Relaxed point defects in AgAu3Sc4O8 (R-3m)

Each is one defect in a periodic cell, named by the atoms that it adds and removes. Nearby atoms may have rearranged, and its site needn't be the most stable one. Unless it was free, the lattice is the bulk crystal's, which may come from another functional.

Au in place of one O atom (Ag4Au13O31Sc16, charge +3), loosely relaxed in r2SCAN:
64
Lattice="-6.4484 -3.723 6.128 0 7.446 6.128 -6.4484 3.723 -6.128" pbc="T T T"
O -6.401 3.766 -4.001
Sc -4.838 4.477 -2.715
O -4.852 2.622 -1.979
O -8.059 2.784 -2.022
O -6.44 5.615 -2.03
Au -4.865 2.736 0.033
Au -8.037 2.794 0.016
Au -1.642 2.782 0.03
Au -6.439 5.595 0.023
Ag -6.638 10.642 -0.048
Au -9.773 0.024 0.064
Au -11.99 1.738 0.84
O -3.201 -0.005 2.028
O -8.052 2.808 2.039
O -4.868 2.803 2.043
O -8.102 8.37 2.049
O -4.839 8.36 1.995
O -9.756 -0.021 2.109
O -6.513 -0.006 2.073
O -1.624 2.808 2.068
O -9.646 5.618 2.121
O -6.471 5.572 2.053
O -3.244 5.566 2.065
Sc -4.871 0.908 2.993
Sc -3.276 3.724 3.047
Sc -6.471 9.259 3.02
Sc -3.219 9.256 3.036
Sc -6.458 -1.871 3.109
Sc -3.268 -1.862 3.08
Sc -8.084 0.916 3.055
Sc -1.653 0.93 3.095
Sc -6.431 3.721 3.084
Sc -9.56 3.808 3.12
Sc -8.06 6.542 3.121
Sc -4.842 6.504 3.071
Sc -0.131 3.771 3.206
O -4.861 -0.924 4.025
O -9.73 1.927 3.984
O -11.291 4.561 4.019
O -6.449 7.462 4.045
O -8.105 -0.937 4.122
O -6.465 1.852 4.095
O -3.249 1.86 4.062
O -8.035 4.654 4.115
O -4.857 4.652 4.103
O -1.663 4.672 4.118
O -3.218 7.431 4.079
O -9.711 7.466 4.149
Au -4.214 -0.047 5.955
Au -6.414 1.802 6.128
Ag -9.652 1.918 6.103
Au -11.261 4.572 6.084
Au -8.063 4.649 6.142
Au -4.874 4.677 6.136
Ag -6.525 7.425 6.123
Au -3.22 7.438 6.117
Ag -3.069 2.273 6.164
Au -1.665 4.638 6.153
O -6.445 1.773 8.158
O -4.842 4.642 8.167
O -8.071 4.664 8.159
Sc -8.08 2.802 9.119
Sc -4.853 2.795 9.185
O -6.474 3.682 10.132

Au in place of one O atom (Ag4Au13O31Sc16, charge -1), loosely relaxed in r2SCAN:
64
Lattice="-6.4484 -3.723 6.128 0 7.446 6.128 -6.4484 3.723 -6.128" pbc="T T T"
Au -6.246 3.336 -5.07
Sc -6.448 7.397 -2.984
O -4.812 2.776 -2.133
O -8.005 2.76 -2.033
O -6.372 5.437 -2.034
Au -4.738 2.753 -0.051
Au -9.629 0.005 0.035
Au -8.006 2.743 0.023
Au -6.414 5.474 0.009
Ag -3.493 5.994 0.043
Ag -6.451 0.034 0.071
Au -8.041 8.342 0.08
Au -4.883 8.375 0.066
O -4.808 2.73 2.023
O -11.311 2.816 2.024
O -6.422 5.539 2.046
O -3.218 -0.056 2.078
O -9.587 0.016 2.059
O -6.43 0.033 2.136
O -8.032 2.706 2.056
O -9.684 5.586 2.124
O -4.86 8.229 2.097
O -8.038 8.31 2.117
O -3.219 5.608 2.217
O -1.541 2.725 2.275
Sc -11.182 0.947 3.04
Sc -6.42 3.649 2.993
Sc -9.654 3.699 2.987
Sc -3.178 3.689 3.004
Sc -4.836 0.89 3.102
Sc -1.667 0.946 3.143
Sc -8.061 6.443 3.069
Sc -9.65 9.264 3.093
Sc -4.796 6.425 3.193
Sc -11.3 6.497 3.193
Sc -1.576 6.487 3.177
Sc -6.416 9.144 3.249
Sc -8.036 0.833 3.351
O -8.033 -1.151 3.843
O -9.728 1.918 3.993
O -8.025 4.578 4.04
O -4.824 -1 4.078
O -3.237 1.812 4.078
O -6.374 1.886 4.136
O -4.844 4.539 4.103
O -6.463 7.329 4.124
O -9.636 7.427 4.14
O -3.225 7.48 4.143
O -11.257 4.618 4.161
O -1.594 4.635 4.179
Ag -7.369 -2.26 5.781
Au -4.835 -0.932 6.114
Au -8.04 4.559 6.062
Au -4.794 4.565 6.131
Au -8.477 0.076 6.193
Au -6.362 1.888 6.205
Ag -3.284 1.851 6.163
Au -3.278 7.414 6.171
O -8.066 4.499 8.074
O -4.731 4.586 8.161
O -6.409 1.813 8.268
Sc -9.645 5.544 9.046
Sc -6.438 5.524 9.002
O -6.432 3.761 10.182

Au in place of one O atom (Ag4Au13O31Sc16, charge -3), loosely relaxed in r2SCAN:
64
Lattice="-6.4484 -3.723 6.128 0 7.446 6.128 -6.4484 3.723 -6.128" pbc="T T T"
O -7.821 2.754 -2.713
O -4.969 2.87 -2.711
Sc -8.098 4.701 -2.647
O -6.285 5.58 -2.107
Au -3.084 2.729 -0.215
Au -5.698 2.934 -0.116
Au -8.321 3.309 -0.097
Au -9.527 0.102 -0.018
Ag -6.391 0.19 0.019
Au -11.159 2.858 -0.015
Ag -3.475 5.428 0.034
Au -6.445 5.626 0.007
Au -8.034 8.289 -0.041
Au -0.635 1.338 0.862
O -8.117 8.121 1.947
O -9.467 0.048 1.99
O -11.176 2.977 2.013
O -4.587 8.154 1.989
O -6.396 0.026 2.138
O -3.313 0.082 2.1
O -6.408 5.594 2.106
O -3.174 5.584 2.149
O -9.619 5.59 2.235
O -8.015 2.763 2.293
O -4.831 2.79 2.302
O -1.614 2.811 2.253
Sc -6.373 9.119 2.697
Sc -11.17 1.004 2.822
Sc -12.875 3.716 3.047
Sc -9.627 -1.803 3.137
Sc -6.413 -1.845 3.135
Sc -6.414 3.691 3.074
Sc -3.228 3.712 3.074
Sc -11.238 6.546 3.12
Sc -7.997 0.921 3.191
Sc -4.836 0.969 3.152
Sc -9.576 3.708 3.152
Sc -8.01 6.486 3.198
Sc -4.757 6.471 3.171
O -9.749 1.813 4.029
O -6.374 7.518 4.006
O -7.963 -0.959 4.081
O -4.729 -0.978 4.099
O -11.267 4.64 4.131
O -1.535 4.7 4.097
O -3.154 7.435 4.149
O -9.614 7.547 4.099
O -6.439 1.85 4.229
O -3.277 1.929 4.197
O -7.984 4.669 4.197
O -4.824 4.675 4.174
Au -11.078 4.403 6.117
Au -6.433 1.839 6.219
Au -7.996 4.689 6.207
Au -4.819 4.68 6.178
Ag -12.416 6.694 6.166
Au -3.211 7.383 6.199
Ag -3.272 2.01 6.28
O -6.385 1.859 8.222
O -4.788 4.649 8.185
O -8.034 4.675 8.213
Sc -3.13 5.63 9.053
Sc -8.006 2.823 9.215
O -6.392 3.715 10.15

Au in place of one O atom (Ag4Au13O31Sc16, charge +2, atomic moments summing to 0.9 μB), loosely relaxed in r2SCAN:
64
Lattice="-6.4484 -3.723 6.128 0 7.446 6.128 -6.4484 3.723 -6.128" pbc="T T T"
O -6.423 3.723 -3.986
Sc -4.829 4.487 -2.718
O -4.842 2.623 -1.98
O -8.072 2.782 -2.028
O -6.449 5.614 -2.033
Au -4.873 2.722 0.038
Au -8.063 2.777 -0.002
Au -1.674 2.788 0.008
Au -6.444 5.584 0.017
Ag -6.605 10.689 -0.032
Au -9.736 -0.01 0.057
Au -10.701 3.71 0.093
Au -11.983 1.787 0.975
O -3.203 0.001 2.021
O -8.028 2.792 2.021
O -6.473 5.567 2.049
O -8.096 8.373 2.044
O -4.846 8.356 1.98
O -9.74 -0.034 2.108
O -6.51 -0.005 2.081
O -4.875 2.796 2.051
O -1.66 2.808 2.055
O -3.239 5.571 2.069
O -9.632 5.67 2.103
Sc -8.087 0.912 3.047
Sc -4.867 0.888 3.047
Sc -3.278 3.722 3.046
Sc -9.59 3.797 3.007
Sc -6.475 9.257 3.031
Sc -6.436 -1.853 3.127
Sc -3.282 -1.85 3.093
Sc -1.656 0.929 3.078
Sc -6.44 3.715 3.088
Sc -0.113 3.751 3.131
Sc -8.064 6.542 3.135
Sc -4.843 6.503 3.051
O -4.841 -0.919 4.017
O -9.727 1.941 3.968
O -11.287 4.552 3.989
O -6.439 7.452 4.048
O -8.11 -0.944 4.105
O -6.473 1.854 4.105
O -3.243 1.867 4.057
O -8.072 4.631 4.088
O -4.863 4.656 4.1
O -1.636 4.655 4.104
O -3.227 7.435 4.074
O -9.706 7.464 4.146
Au -6.437 1.83 6.133
Ag -9.668 1.929 6.094
Ag -3.022 2.274 6.131
Au -11.271 4.568 6.059
Au -8.067 4.616 6.123
Au -1.638 4.648 6.143
Au -4.866 4.663 6.136
Ag -6.5 7.423 6.131
Au -3.222 7.441 6.114
O -8.057 4.651 8.147
O -6.461 1.809 8.16
O -4.844 4.633 8.167
Sc -8.076 2.805 9.144
Sc -9.663 5.533 9.135
Sc -4.851 2.797 9.192
O -6.469 3.687 10.15

Au in place of one O atom (Ag4Au13O31Sc16, charge -4, atomic moments summing to 0.7 μB), loosely relaxed in r2SCAN:
64
Lattice="-6.4484 -3.723 6.128 0 7.446 6.128 -6.4484 3.723 -6.128" pbc="T T T"
O -7.794 2.767 -2.771
O -4.96 2.851 -2.715
Sc -8.099 4.717 -2.727
O -6.28 5.548 -2.151
Au -3.061 2.75 -0.128
Au -5.683 2.967 -0.142
Au -8.323 3.304 -0.135
Au -9.529 0.098 -0.021
Ag -6.382 0.232 0.012
Au -11.158 2.861 -0.017
Ag -3.514 5.445 0.044
Au -6.457 5.628 -0.01
Au -8.02 8.297 -0.016
Ag -5.977 10.459 0.092
Ag -9.695 5.729 0.164
Au -0.71 1.446 0.681
O -9.46 0.031 1.979
O -11.176 2.97 2.017
O -8.132 8.099 1.964
O -4.557 8.124 2.003
O -6.384 0.032 2.128
O -3.331 0.078 2.105
O -6.414 5.601 2.118
O -9.619 5.577 2.25
O -3.17 5.573 2.188
O -8.022 2.764 2.28
O -4.815 2.79 2.322
O -1.635 2.848 2.335
Sc -6.353 9.108 2.647
Sc -11.173 0.984 2.792
Sc -6.419 3.69 3.043
Sc -9.621 -1.809 3.148
Sc -6.407 -1.846 3.122
Sc -12.874 3.706 3.061
Sc -3.232 3.724 3.141
Sc -11.238 6.534 3.144
Sc -7.999 0.915 3.174
Sc -4.84 0.969 3.167
Sc -9.585 3.69 3.169
Sc -8.007 6.479 3.213
Sc -4.756 6.47 3.192
O -7.96 -0.959 4.033
O -9.749 1.783 4.003
O -6.377 7.524 4.004
O -4.731 -0.984 4.089
O -11.267 4.624 4.134
O -1.512 4.728 4.128
O -9.612 7.547 4.099
O -6.451 1.85 4.228
O -3.274 1.902 4.211
O -7.98 4.652 4.198
O -4.857 4.672 4.192
O -3.15 7.444 4.159
Au -11.1 4.405 6.129
Au -6.437 1.831 6.22
Au -7.998 4.668 6.207
Au -4.819 4.674 6.192
Au -3.224 7.397 6.205
O -6.382 1.853 8.224
O -4.771 4.637 8.195
O -8.03 4.661 8.211
Sc -3.117 5.631 9.065
Sc -8.003 2.819 9.225
O -6.386 3.716 10.149

Au in place of one Sc atom (Ag4Au13O32Sc15, charge -2), relaxed in r2SCAN:
64
Lattice="-6.4484 -3.723 6.128 0 7.446 6.128 -6.4484 3.723 -6.128" pbc="T T T"
O -6.418 3.68 -4.034
Sc -6.449 1.858 -3.06
Sc -9.674 1.881 -2.975
O -4.782 2.777 -2.107
O -8.055 2.82 -2.033
O -6.441 5.581 -2.026
Au -4.964 2.7 -0.099
Au -9.673 0.001 -0.003
Au -11.255 2.817 0.004
Au -8.088 2.822 0.004
Ag -3.224 5.545 0.016
Au -6.445 5.582 -0.001
Au -7.93 8.458 0.102
O -5.294 2.569 1.849
O -1.153 2.569 1.846
O -9.674 -0.004 2.016
O -3.226 -0.034 2.032
O -11.237 2.792 2.041
O -8.111 2.793 2.041
O -6.458 5.578 2.025
O -4.848 8.344 2.032
O -6.48 -0.041 2.095
O -9.673 5.603 2.066
O -3.224 5.655 2.109
O -8.116 8.386 2.109
Sc -11.287 0.936 3.05
Sc -8.062 0.936 3.049
Sc -4.848 0.969 2.997
Sc -1.603 0.968 2.99
Au -3.223 3.736 3.018
Sc -9.675 3.72 3.057
Sc -6.438 3.719 3.064
Sc -0.013 3.719 3.066
Sc -11.286 6.501 3.067
Sc -8.063 6.501 3.071
Sc -4.849 6.469 3.134
Sc -1.602 6.469 3.136
O -8.118 -0.947 4.019
O -9.675 1.836 4.046
O -3.224 1.826 3.986
O -6.482 7.477 4.031
O -4.847 -0.903 4.095
O -6.461 1.86 4.102
O -11.235 4.648 4.082
O -8.114 4.647 4.082
O -9.675 7.439 4.106
O -3.226 7.472 4.096
O -5.288 4.862 4.279
O -1.161 4.865 4.281
Au -7.927 -1.023 6.025
Au -6.451 1.86 6.128
Ag -3.22 1.92 6.088
Au -11.255 4.628 6.121
Au -8.091 4.627 6.12
Ag -12.854 7.438 6.126
Ag -6.488 7.439 6.127
Au -3.221 7.44 6.128
Au -4.965 4.736 6.227
O -6.441 1.853 8.153
O -8.051 4.622 8.16
O -4.783 4.664 8.234
Sc -9.675 5.556 9.099
Sc -6.45 5.58 9.191
O -6.417 3.755 10.157

Au in place of one Sc atom (Ag4Au13O32Sc15, charge -1, atomic moments summing to 0.9 μB), relaxed in r2SCAN:
64
Lattice="-6.4484 -3.723 6.128 0 7.446 6.128 -6.4484 3.723 -6.128" pbc="T T T"
O -6.427 3.698 -4.035
Sc -9.674 1.871 -2.995
O -4.798 2.777 -2.091
O -8.058 2.809 -2.033
O -6.447 5.586 -2.033
Au -4.921 2.73 -0.075
Au -11.271 2.808 0.004
Au -8.075 2.808 0.005
Ag -3.225 5.545 0.016
Au -6.445 5.583 -0.002
Au -7.977 8.433 0.07
O -1.319 2.647 1.905
O -5.125 2.651 1.908
O -9.672 -0.001 2.022
O -3.224 -0.031 2.034
O -11.261 2.792 2.041
O -8.085 2.792 2.041
O -6.452 5.576 2.028
O -4.842 8.355 2.028
O -6.469 -0.023 2.095
O -9.674 5.593 2.076
O -3.227 5.603 2.115
O -8.101 8.387 2.087
Sc -4.851 0.943 3.01
Sc -1.597 0.942 3.007
Sc -11.283 0.934 3.06
Sc -8.063 0.935 3.061
Sc -9.674 3.72 3.059
Sc -6.447 3.721 3.063
Au -3.225 3.721 3.059
Sc -0.003 3.719 3.063
Sc -11.284 6.505 3.059
Sc -8.065 6.505 3.061
Sc -4.853 6.498 3.114
Sc -1.599 6.497 3.112
Sc -6.449 9.305 3.062
O -8.102 -0.947 4.036
O -9.674 1.848 4.044
O -3.223 1.839 4.005
O -6.472 7.464 4.029
O -4.842 -0.914 4.095
O -6.452 1.865 4.095
O -11.262 4.649 4.081
O -8.088 4.649 4.082
O -9.675 7.441 4.1
O -3.226 7.471 4.087
O -5.13 4.794 4.218
O -1.327 4.79 4.216
Au -7.973 -0.992 6.052
Au -6.445 1.86 6.126
Ag -3.221 1.901 6.104
Au -11.27 4.633 6.118
Au -8.075 4.633 6.118
Ag -12.875 7.442 6.124
Au -9.672 7.445 6.125
Ag -6.469 7.443 6.125
Au -3.222 7.446 6.125
Au -4.921 4.713 6.199
O -6.447 1.851 8.156
O -8.057 4.632 8.156
O -4.797 4.664 8.215
Sc -9.674 5.569 9.118
Sc -6.449 5.581 9.189
O -6.429 3.74 10.155

Sc in place of one Ag atom (Ag7Au24O64Sc33, charge +2), relaxed in r2SCAN:
128
Lattice="-6.4484 -11.169 0 -12.8968 0 0 -6.4484 -3.723 -12.2559" pbc="T T T"
Au -16.212 -3.729 -12.254
Au -12.902 -9.316 -12.249
Au -14.517 -6.518 -12.249
Au -11.279 -6.513 -12.249
O -6.446 -3.721 -10.279
O -20.951 -12.098 -10.23
O -17.74 -12.097 -10.232
O -14.486 -12.127 -10.231
O -11.308 -12.129 -10.23
O -19.345 -9.318 -10.232
O -16.121 -9.31 -10.169
O -12.898 -9.333 -10.216
O -9.674 -9.311 -10.171
O -17.742 -6.486 -10.231
O -14.529 -6.507 -10.217
O -11.267 -6.507 -10.215
O -8.053 -6.487 -10.229
O -16.157 -3.731 -10.229
O -12.898 -3.725 -10.171
O -9.643 -3.733 -10.228
Sc -20.954 -13.961 -9.203
Sc -17.737 -13.962 -9.204
Sc -22.566 -11.168 -9.203
Sc -19.345 -11.17 -9.205
Sc -16.125 -11.169 -9.203
Sc -12.898 -11.17 -9.182
Sc -20.958 -8.382 -9.204
Sc -17.734 -8.382 -9.203
Sc -14.511 -8.38 -9.186
Sc -11.286 -8.379 -9.187
Sc -16.122 -5.588 -9.183
Sc -12.898 -5.587 -9.187
Sc -9.675 -5.587 -9.184
Sc -6.451 -5.608 -9.146
Sc -8.082 -2.785 -9.139
Sc -4.818 -2.784 -9.122
O -22.567 -13.031 -8.229
O -19.346 -13.021 -8.18
O -16.123 -13.031 -8.232
O -12.901 -13.038 -8.163
O -14.504 -10.259 -8.17
O -11.291 -10.259 -8.172
O -20.948 -10.245 -8.179
O -17.743 -10.245 -8.181
O -19.346 -7.448 -8.234
O -16.134 -7.434 -8.171
O -12.898 -7.449 -8.231
O -9.662 -7.435 -8.172
O -17.741 -4.656 -8.163
O -14.529 -4.652 -8.173
O -11.269 -4.652 -8.172
O -8.055 -4.653 -8.167
Au -19.346 -13.023 -6.138
Au -14.517 -10.252 -6.127
Au -11.279 -10.253 -6.128
Au -20.949 -10.245 -6.138
Au -17.739 -10.244 -6.139
Au -16.136 -7.448 -6.127
Ag -12.898 -7.449 -6.128
Au -9.66 -7.449 -6.129
Ag -6.449 -7.445 -6.131
Au -8.054 -4.652 -6.12
Au -4.847 -4.653 -6.117
Au -14.518 -4.645 -6.129
Au -11.279 -4.644 -6.129
Ag -9.672 -1.864 -6.129
Au -6.451 -1.873 -6.116
Ag -3.222 -1.862 -6.125
O -17.736 -10.242 -4.092
O -14.528 -10.244 -4.084
O -11.268 -10.244 -4.084
O -8.056 -10.246 -4.092
O -16.135 -7.462 -4.083
O -9.66 -7.463 -4.085
O -8.052 -4.65 -4.077
O -4.846 -4.65 -4.076
O -14.505 -4.639 -4.085
O -11.291 -4.638 -4.087
O -12.9 -1.855 -4.091
O -6.449 -1.874 -4.076
O -12.898 -7.448 -4.026
O -6.448 -7.444 -4.027
O -9.67 -1.864 -4.026
O -3.224 -1.862 -4.021
Sc -17.716 -12.113 -3.125
Sc -19.347 -9.287 -3.131
Sc -16.12 -9.309 -3.072
Sc -12.897 -9.309 -3.069
Sc -9.674 -9.31 -3.073
Sc -14.509 -6.517 -3.069
Sc -11.285 -6.517 -3.07
Sc -8.062 -6.512 -3.054
Sc -4.837 -6.512 -3.053
Sc -12.898 -3.726 -3.074
Sc -9.67 -3.727 -3.054
Sc -6.449 -3.725 -3.052
Sc -3.228 -3.726 -3.052
Sc -14.528 -0.944 -3.108
Sc -8.057 -0.935 -3.053
Sc -4.84 -0.934 -3.052
O -12.899 -11.17 -2.085
O -16.122 -5.587 -2.085
O -9.673 -5.586 -2.088
O -19.34 -11.167 -1.978
O -16.155 -11.164 -2.024
O -9.644 -11.162 -2.026
O -17.746 -8.41 -2.024
O -14.529 -8.39 -2.04
O -11.266 -8.389 -2.04
O -8.048 -8.412 -2.029
O -12.897 -5.564 -2.041
O -6.451 -5.579 -2.025
O -14.487 -2.773 -2.027
O -11.309 -2.769 -2.03
O -8.056 -2.799 -2.025
O -4.844 -2.798 -2.026
Sc -19.281 -11.106 0
Au -8.015 -8.464 -0.002
Au -4.883 -8.453 0.001
Au -14.517 -8.383 -0.007
Au -11.278 -8.377 -0.008
Au -12.892 -5.58 -0.008
Ag -9.675 -5.586 -0.001
Ag -3.223 -5.583 0
Au -14.467 -2.723 0
Au -11.334 -2.712 -0.003
Ag -6.446 -0.003 0
Au -3.139 0 0.001
